Relaxed point defects in Ca2Pd (P-62m)

Each is one defect in a periodic cell, named by the atoms that it adds and removes. Nearby atoms may have rearranged, and its site needn't be the most stable one. Unless it was free, the lattice is the bulk crystal's, which may come from another functional.

One interstitial H atom (Ca12HPd6), relaxed in r2SCAN with the lattice free:
19
Lattice="4.0656 6.8559 0 3.9341 -6.7795 0 0 0 -8.9025" pbc="T T T"
Ca 2.391 4.022 -8.885
Ca 4.899 -5.001 -6.684
Pd 4.043 -2.123 -6.684
Ca 1.056 -1.801 -6.684
Ca 5.953 0.113 -6.684
Pd 4.02 2.33 -6.684
H 5.833 2.575 -6.684
Ca 3.268 0.021 -4.464
Ca 2.391 4.022 -4.482
Pd 4.06 6.828 -4.453
Ca 6.378 2.858 -4.403
Ca 4.968 -5.015 -2.233
Pd 3.937 -2.239 -2.233
Ca 5.913 0.041 -2.232
Pd 3.997 2.311 -2.232
Ca 5.051 5.109 -2.232
Ca 6.378 2.858 -0.062
Ca 3.268 0.021 -0.001
Pd 4.06 6.828 -0.012
